Relaxed structures from a DFT study of the ligand transfer F* + HI → I* + HF, which hands I to a top In atom (originally bonded to 3 O and 3 F) on fluorinated bixbyite In2O3(111), with 3.4 F per nm²

They can include metastable forms and reference structures, such as a clean host or a free molecule. Learned potentials proposed many of the starting structures, and made any amorphous part.

A slab (F12HIIn48O66), relaxed in r2SCAN+rVV10 with the first 43 atoms held:
128
Lattice="14.3236 0 0 -7.1618 12.4046 0 0 0 25" pbc="T T F"
F 4.151 0.143 6.001
F 12.12 3.526 6
F 5.206 8.733 6
F -0.077 6.39 6.285
F 1.662 9.144 6.285
F -1.592 9.274 6.285
O 3.451 6.006 6.653
O -3.689 6.41 6.653
O 0.23 12.391 6.653
O 8.844 3.03 6.839
O 5.36 3.228 6.839
O 7.274 6.145 6.839
O 10.521 0.148 6.889
O 2.026 3.216 6.889
O 8.93 9.039 6.889
In -1.907 5.341 7.19
In 3.485 8.084 7.189
In -1.586 11.382 7.19
In 3.672 1.929 7.34
In 7.034 1.99 7.258
In 10.812 2.217 7.339
In 9.079 5.097 7.258
In 5.366 5.315 7.258
In 6.993 8.256 7.339
In -0.003 8.269 7.433
In 1.715 5.209 7.535
In -3.512 8.311 7.536
In 1.789 11.287 7.535
In 0.351 2.24 7.654
In -5.401 10.977 7.654
In 5.042 11.591 7.654
O 1.878 0.639 7.798
O 12.827 1.309 7.797
O 6.772 10.455 7.797
O -0.246 4.362 8.107
O 3.502 10.012 8.106
O -3.265 10.432 8.107
O 5.278 0.785 8.201
O 11.001 4.179 8.202
O 5.2 7.438 8.201
O -1.668 7.31 8.318
O 1.661 7.307 8.317
O -0.001 10.191 8.318
O 7.311 2.245 9.329
O 5.451 4.949 9.33
O 8.721 5.214 9.331
O 10.551 1.845 9.534
O 3.482 2.339 9.536
O 7.446 8.219 9.539
O 1.936 4.873 9.706
O -3.912 8.289 9.71
O 1.97 11.644 9.706
O 0.291 2.023 9.829
O -5.562 11.137 9.835
O 5.26 11.65 9.833
In 2.059 0.869 10.152
In 5.418 1.284 10.211
In 12.538 1.353 10.15
In 10.494 4.049 10.207
In 5.565 7.066 10.21
In 6.88 10.185 10.155
In 0.001 4.139 10.311
In -3.585 10.33 10.316
In 3.573 10.337 10.311
In 7.161 4.134 10.366
In 8.756 1.204 10.465
In 3.826 4.215 10.464
In 1.785 6.921 10.47
In 8.897 6.986 10.476
In -2.06 7.398 10.47
In 0.271 10.488 10.471
O -0.295 6.249 10.786
O 1.893 9.025 10.788
O -1.607 9.534 10.788
O -1.928 3.396 10.931
O 5.18 9.042 10.931
O -3.264 12.368 10.936
O 6.877 0.044 11.126
O 10.841 5.932 11.124
O 3.763 6.424 11.126
O 5.599 3.041 11.379
O 8.886 3.327 11.38
O 7.004 6.036 11.379
O 1.658 0.984 12.285
O 12.647 0.958 12.292
O 7.164 10.483 12.303
O 9.122 0.844 12.465
O 0.256 3.933 12.511
O 3.331 4.08 12.463
O 9.043 7.486 12.485
O -3.892 10.202 12.525
O 3.624 10.662 12.515
O 1.49 6.97 12.822
O -1.87 7.623 12.824
O 0.376 10.208 12.826
In -0.347 6.029 12.972
In 2.108 9.084 12.974
In -1.765 9.688 12.972
In -1.703 3.054 13.099
In 5.355 9.401 13.099
In -3.671 12.348 13.105
In -0.003 0.01 13.154
In 7.329 0.007 13.324
In 3.503 6.046 13.323
In 10.653 6.321 13.309
In 10.839 0.181 13.445
In 1.897 2.925 13.439
In 8.958 2.95 13.461
In 5.239 3.16 13.461
In 7.278 6.271 13.461
In 8.726 9.307 13.456
O -2.016 5.049 13.749
O 3.788 8.126 13.748
O -1.779 11.622 13.746
O 7.053 2.111 13.875
O 8.962 5.046 13.876
O 5.463 5.23 13.872
O 3.666 1.842 14.003
O 10.891 2.255 14.004
O 6.911 8.291 13.979
F 0.044 1.893 14.319
F -5.525 11.47 14.285
F 5.499 11.515 14.321
F 2.17 4.755 14.634
F 1.953 11.911 14.638
F -4.096 8.102 14.672
H -4.846 8.577 16.254
I 8.413 9.436 17.155

A slab (F12HIIn48O66), relaxed in r2SCAN+rVV10 with the first 43 atoms held:
128
Lattice="14.3236 0 0 -7.1618 12.4046 0 0 0 25" pbc="T T F"
F 4.151 0.143 6.001
F 12.12 3.526 6
F 5.206 8.733 6
F -0.077 6.39 6.285
F 1.662 9.144 6.285
F -1.592 9.274 6.285
O 3.451 6.006 6.653
O -3.689 6.41 6.653
O 0.23 12.391 6.653
O 8.844 3.03 6.839
O 5.36 3.228 6.839
O 7.274 6.145 6.839
O 10.521 0.148 6.889
O 2.026 3.216 6.889
O 8.93 9.039 6.889
In -1.907 5.341 7.19
In 3.485 8.084 7.189
In -1.586 11.382 7.19
In 3.672 1.929 7.34
In 7.034 1.99 7.258
In 10.812 2.217 7.339
In 9.079 5.097 7.258
In 5.366 5.315 7.258
In 6.993 8.256 7.339
In -0.003 8.269 7.433
In 1.715 5.209 7.535
In -3.512 8.311 7.536
In 1.789 11.287 7.535
In 0.351 2.24 7.654
In -5.401 10.977 7.654
In 5.042 11.591 7.654
O 1.878 0.639 7.798
O 12.827 1.309 7.797
O 6.772 10.455 7.797
O -0.246 4.362 8.107
O 3.502 10.012 8.106
O -3.265 10.432 8.107
O 5.278 0.785 8.201
O 11.001 4.179 8.202
O 5.2 7.438 8.201
O -1.668 7.31 8.318
O 1.661 7.307 8.317
O -0.001 10.191 8.318
O 7.309 2.248 9.329
O 5.44 4.946 9.332
O 8.72 5.211 9.329
O 10.552 1.85 9.535
O 3.479 2.341 9.54
O 7.446 8.216 9.533
O 1.935 4.873 9.712
O -3.912 8.289 9.707
O 1.968 11.65 9.704
O 0.293 2.019 9.836
O -5.562 11.14 9.834
O 5.26 11.646 9.827
In 12.534 1.351 10.147
In 6.878 10.181 10.145
In 2.059 0.871 10.162
In 5.417 1.29 10.208
In 10.501 4.052 10.211
In 5.563 7.063 10.207
In 0.008 4.132 10.322
In -3.583 10.332 10.31
In 3.573 10.338 10.307
In 7.159 4.138 10.364
In 8.756 1.208 10.463
In 3.818 4.212 10.483
In 1.778 6.924 10.473
In 8.898 6.983 10.465
In -2.061 7.395 10.471
In 0.27 10.493 10.469
O -0.301 6.239 10.79
O 1.892 9.03 10.779
O -1.607 9.533 10.788
O -1.918 3.396 10.939
O 5.178 9.037 10.928
O -3.263 12.372 10.929
O 6.872 0.049 11.125
O 10.841 5.935 11.127
O 3.761 6.42 11.127
O 5.595 3.048 11.379
O 8.887 3.331 11.378
O 6.997 6.035 11.378
O 12.626 0.938 12.272
O 1.661 0.975 12.315
O 7.167 10.47 12.286
O 9.118 0.848 12.463
O 0.274 3.926 12.549
O 3.321 4.078 12.493
O 9.029 7.481 12.467
O -3.89 10.217 12.516
O 3.621 10.662 12.505
O 1.483 6.99 12.802
O -1.871 7.628 12.827
O 0.375 10.215 12.82
In -0.346 6.032 12.975
In 2.108 9.093 12.965
In -1.764 9.69 12.973
In -1.702 3.048 13.106
In 5.362 9.403 13.095
In -3.66 12.348 13.093
In 7.145 12.395 13.133
In 7.329 0.012 13.321
In 3.52 6.07 13.314
In 10.651 6.345 13.323
In 10.836 0.181 13.432
In 8.741 9.299 13.444
In 1.903 2.925 13.507
In 8.964 2.959 13.459
In 5.251 3.171 13.459
In 7.288 6.286 13.459
O -2.018 5.053 13.747
O 3.791 8.142 13.75
O -1.776 11.622 13.752
O 7.06 2.118 13.877
O 8.968 5.054 13.877
O 5.476 5.241 13.873
O 3.696 1.833 13.992
O 10.889 2.252 14.007
O 6.921 8.307 14.006
F -0.069 1.845 14.289
F -5.577 11.409 14.329
F 5.493 11.491 14.312
F -4.137 8.144 14.642
F 1.955 11.91 14.635
F 2.218 4.91 14.652
I 1.776 2.934 16.805
H 1.369 1.434 17.26

A slab (F12HIIn48O66), relaxed in r2SCAN+rVV10 with the first 43 atoms held:
128
Lattice="14.3236 0 0 -7.1618 12.4046 0 0 0 25" pbc="T T F"
F 4.151 0.143 6.001
F 12.12 3.526 6
F 5.206 8.733 6
F -0.077 6.39 6.285
F 1.662 9.144 6.285
F -1.592 9.274 6.285
O 3.451 6.006 6.653
O -3.689 6.41 6.653
O 0.23 12.391 6.653
O 8.844 3.03 6.839
O 5.36 3.228 6.839
O 7.274 6.145 6.839
O 10.521 0.148 6.889
O 2.026 3.216 6.889
O 8.93 9.039 6.889
In -1.907 5.341 7.19
In 3.485 8.084 7.189
In -1.586 11.382 7.19
In 3.672 1.929 7.34
In 7.034 1.99 7.258
In 10.812 2.217 7.339
In 9.079 5.097 7.258
In 5.366 5.315 7.258
In 6.993 8.256 7.339
In -0.003 8.269 7.433
In 1.715 5.209 7.535
In -3.512 8.311 7.536
In 1.789 11.287 7.535
In 0.351 2.24 7.654
In -5.401 10.977 7.654
In 5.042 11.591 7.654
O 1.878 0.639 7.798
O 12.827 1.309 7.797
O 6.772 10.455 7.797
O -0.246 4.362 8.107
O 3.502 10.012 8.106
O -3.265 10.432 8.107
O 5.278 0.785 8.201
O 11.001 4.179 8.202
O 5.2 7.438 8.201
O -1.668 7.31 8.318
O 1.661 7.307 8.317
O -0.001 10.191 8.318
O 7.316 2.24 9.332
O 5.446 4.948 9.329
O 8.718 5.206 9.329
O 10.553 1.843 9.54
O 3.48 2.342 9.533
O 7.441 8.214 9.535
O 1.934 4.873 9.707
O -3.916 8.285 9.705
O 1.97 11.645 9.712
O 0.291 2.019 9.834
O -5.558 11.138 9.827
O 5.262 11.65 9.836
In 2.063 0.867 10.145
In 6.882 10.181 10.147
In 5.421 1.288 10.207
In 12.536 1.349 10.163
In 10.494 4.047 10.208
In 5.559 7.069 10.211
In 0.001 4.137 10.311
In -3.582 10.331 10.307
In 3.575 10.347 10.323
In 7.156 4.132 10.364
In 8.762 1.201 10.483
In 3.822 4.216 10.465
In 1.783 6.923 10.47
In 8.895 6.979 10.463
In -2.065 7.393 10.469
In 0.272 10.484 10.473
O -0.295 6.248 10.788
O 1.905 9.026 10.79
O -1.608 9.529 10.779
O -1.926 3.394 10.93
O 5.175 9.047 10.939
O -3.258 12.372 10.928
O 6.879 0.048 11.127
O 10.841 5.928 11.125
O 3.759 6.423 11.127
O 5.594 3.043 11.378
O 8.882 3.322 11.379
O 6.991 6.031 11.378
O 1.669 0.973 12.285
O 12.644 0.952 12.316
O 7.195 10.466 12.271
O 9.127 0.838 12.493
O 0.253 3.928 12.517
O 3.326 4.08 12.466
O 9.026 7.473 12.463
O -3.887 10.21 12.505
O 3.62 10.68 12.55
O 1.487 6.971 12.828
O -1.877 7.623 12.82
O 0.363 10.195 12.802
In -0.353 6.033 12.973
In 2.107 9.089 12.975
In -1.771 9.685 12.966
In -1.707 3.062 13.094
In 5.369 9.408 13.107
In -3.667 12.348 13.095
In -7.149 12.396 13.132
In 7.301 0.015 13.314
In 3.498 6.052 13.323
In 10.644 6.342 13.321
In 1.895 2.922 13.444
In 8.745 9.294 13.432
In 10.834 0.188 13.507
In 8.947 2.963 13.459
In 5.231 3.171 13.459
In 7.275 6.284 13.459
O 3.791 8.132 13.747
O -1.79 11.618 13.75
O -2.02 5.056 13.752
O 7.041 2.124 13.872
O 8.955 5.056 13.877
O 5.457 5.241 13.876
O 3.665 1.841 14.006
O 10.883 2.284 13.994
O 6.925 8.306 14.007
F 0.067 1.87 14.329
F -5.539 11.418 14.312
F 5.599 11.421 14.288
F 2.173 4.75 14.643
F -4.134 8.143 14.635
F 1.792 11.877 14.655
I 10.884 0.038 16.8
H 12.391 0.395 17.272

A slab (F11IIn48O66), relaxed in r2SCAN+rVV10 with the first 43 atoms held:
126
Lattice="14.3236 0 0 -7.1618 12.4046 0 0 0 25" pbc="T T F"
F 4.151 0.143 6.001
F 12.12 3.526 6
F 5.206 8.733 6
F -0.077 6.39 6.285
F 1.662 9.144 6.285
F -1.592 9.274 6.285
O 3.451 6.006 6.653
O -3.689 6.41 6.653
O 0.23 12.391 6.653
O 8.844 3.03 6.839
O 5.36 3.228 6.839
O 7.274 6.145 6.839
O 10.521 0.148 6.889
O 2.026 3.216 6.889
O 8.93 9.039 6.889
In -1.907 5.341 7.19
In 3.485 8.084 7.189
In -1.586 11.382 7.19
In 3.672 1.929 7.34
In 7.034 1.99 7.258
In 10.812 2.217 7.339
In 9.079 5.097 7.258
In 5.366 5.315 7.258
In 6.993 8.256 7.339
In -0.003 8.269 7.433
In 1.715 5.209 7.535
In -3.512 8.311 7.536
In 1.789 11.287 7.535
In 0.351 2.24 7.654
In -5.401 10.977 7.654
In 5.042 11.591 7.654
O 1.878 0.639 7.798
O 12.827 1.309 7.797
O 6.772 10.455 7.797
O -0.246 4.362 8.107
O 3.502 10.012 8.106
O -3.265 10.432 8.107
O 5.278 0.785 8.201
O 11.001 4.179 8.202
O 5.2 7.438 8.201
O -1.668 7.31 8.318
O 1.661 7.307 8.317
O -0.001 10.191 8.318
O 7.311 2.245 9.327
O 5.448 4.948 9.326
O 8.719 5.21 9.327
O 10.558 1.841 9.541
O 3.477 2.34 9.533
O 7.443 8.223 9.54
O 1.934 4.873 9.704
O -3.912 8.287 9.701
O 1.971 11.646 9.709
O 0.289 2.017 9.836
O -5.564 11.137 9.837
O 5.265 11.647 9.839
In 2.058 0.868 10.151
In 5.416 1.287 10.208
In 12.54 1.342 10.177
In 10.498 4.046 10.209
In 5.564 7.063 10.206
In 6.883 10.188 10.169
In -0.002 4.137 10.31
In -3.578 10.331 10.307
In 3.577 10.346 10.322
In 7.157 4.134 10.362
In 8.755 1.205 10.462
In 3.822 4.216 10.458
In 1.782 6.923 10.469
In 8.899 6.981 10.459
In -2.063 7.396 10.467
In 0.274 10.489 10.471
O -0.297 6.25 10.78
O 1.906 9.029 10.789
O -1.601 9.53 10.779
O -1.927 3.382 10.941
O 5.184 9.038 10.941
O -3.265 12.374 10.93
O 6.871 0.046 11.124
O 10.847 5.927 11.123
O 3.761 6.425 11.122
O 5.594 3.045 11.374
O 8.88 3.33 11.374
O 6.996 6.032 11.376
O 12.655 0.938 12.346
O 1.665 0.978 12.294
O 7.15 10.497 12.333
O 9.104 0.849 12.465
O 0.256 3.943 12.503
O 3.327 4.082 12.458
O 9.038 7.478 12.454
O -3.881 10.201 12.491
O 3.647 10.674 12.541
O 1.484 6.975 12.815
O -1.873 7.626 12.818
O 0.374 10.207 12.813
In -0.352 6.034 12.966
In 2.107 9.087 12.971
In -1.766 9.687 12.964
In -1.707 3.065 13.107
In 5.36 9.343 13.102
In -3.661 12.348 13.1
In 0.038 0.026 13.197
In 7.304 0.02 13.322
In 3.495 6.043 13.318
In 10.65 6.346 13.318
In 1.9 2.938 13.443
In 8.754 9.292 13.433
In 10.777 0.21 13.488
In 8.937 2.977 13.455
In 5.232 3.17 13.455
In 7.283 6.269 13.456
O -2.017 5.061 13.754
O 3.775 8.11 13.752
O -1.785 11.617 13.75
O 7.041 2.128 13.87
O 8.963 5.062 13.879
O 5.459 5.237 13.87
O 3.668 1.846 14
O 10.863 2.301 13.988
O 6.94 8.279 13.999
F 0.095 1.964 14.337
F -5.442 11.423 14.309
F 2.18 4.766 14.639
F -4.132 8.148 14.636
F 1.835 11.948 14.66
I 5.5 11.471 15.404

A slab (F11IIn48O66), relaxed in r2SCAN+rVV10 with the first 43 atoms held:
126
Lattice="14.3236 0 0 -7.1618 12.4046 0 0 0 27.5" pbc="T T F"
F 4.151 0.143 6.001
F 12.12 3.526 6
F 5.206 8.733 6
F -0.077 6.39 6.285
F 1.662 9.144 6.285
F -1.592 9.274 6.285
O 3.451 6.006 6.653
O -3.689 6.41 6.653
O 0.23 12.391 6.653
O 8.844 3.03 6.839
O 5.36 3.228 6.839
O 7.274 6.145 6.839
O 10.521 0.148 6.889
O 2.026 3.216 6.889
O 8.93 9.039 6.889
In -1.907 5.341 7.19
In 3.485 8.084 7.189
In -1.586 11.382 7.19
In 3.672 1.929 7.34
In 7.034 1.99 7.258
In 10.812 2.217 7.339
In 9.079 5.097 7.258
In 5.366 5.315 7.258
In 6.993 8.256 7.339
In -0.003 8.269 7.433
In 1.715 5.209 7.535
In -3.512 8.311 7.535
In 1.789 11.287 7.535
In 0.351 2.24 7.654
In -5.401 10.977 7.653
In 5.042 11.591 7.654
O 1.878 0.639 7.798
O 12.827 1.309 7.797
O 6.772 10.455 7.797
O -0.246 4.362 8.107
O 3.502 10.012 8.106
O -3.265 10.432 8.107
O 5.278 0.785 8.201
O 11.001 4.179 8.202
O 5.2 7.438 8.201
O -1.668 7.31 8.318
O 1.661 7.307 8.317
O -0.001 10.191 8.318
O 7.311 2.245 9.327
O 5.448 4.948 9.326
O 8.719 5.21 9.327
O 10.558 1.841 9.541
O 3.477 2.34 9.533
O 7.443 8.223 9.54
O 1.934 4.873 9.704
O -3.912 8.287 9.701
O 1.971 11.646 9.709
O 0.289 2.017 9.836
O -5.564 11.137 9.837
O 5.265 11.647 9.839
In 2.058 0.868 10.151
In 5.415 1.287 10.208
In 12.539 1.342 10.177
In 10.498 4.046 10.209
In 5.564 7.063 10.206
In 6.883 10.188 10.169
In -0.002 4.137 10.31
In -3.578 10.331 10.307
In 3.578 10.346 10.323
In 7.157 4.134 10.361
In 8.755 1.206 10.462
In 3.822 4.217 10.458
In 1.782 6.923 10.469
In 8.899 6.981 10.458
In -2.063 7.396 10.467
In 0.274 10.489 10.471
O -0.297 6.25 10.78
O 1.905 9.029 10.789
O -1.601 9.53 10.779
O -1.927 3.382 10.941
O 5.184 9.037 10.941
O -3.265 12.374 10.931
O 6.871 0.046 11.124
O 10.847 5.927 11.123
O 3.76 6.425 11.122
O 5.594 3.045 11.374
O 8.88 3.33 11.374
O 6.996 6.032 11.376
O 12.655 0.938 12.345
O 1.664 0.978 12.294
O 7.15 10.497 12.332
O 9.104 0.849 12.465
O 0.257 3.943 12.502
O 3.328 4.082 12.458
O 9.038 7.477 12.454
O -3.881 10.201 12.491
O 3.647 10.674 12.54
O 1.484 6.974 12.815
O -1.872 7.626 12.819
O 0.374 10.207 12.814
In -0.352 6.034 12.966
In 2.107 9.087 12.971
In -1.765 9.687 12.964
In -1.706 3.065 13.108
In 5.36 9.342 13.101
In -3.661 12.348 13.1
In 0.038 0.025 13.197
In 7.303 0.02 13.322
In 3.494 6.043 13.318
In 10.651 6.346 13.318
In 1.9 2.938 13.443
In 8.754 9.292 13.433
In 10.776 0.21 13.488
In 8.937 2.977 13.455
In 5.232 3.17 13.455
In 7.283 6.269 13.456
O -1.785 11.617 13.75
O -2.017 5.061 13.754
O 3.775 8.11 13.752
O 7.041 2.128 13.87
O 8.964 5.062 13.879
O 5.459 5.237 13.871
O 3.668 1.846 14
O 10.863 2.301 13.988
O 6.941 8.279 13.999
F 0.093 1.965 14.337
F -5.443 11.422 14.309
F 2.18 4.766 14.638
F -4.134 8.147 14.636
F 1.836 11.948 14.66
I 5.5 11.471 15.404
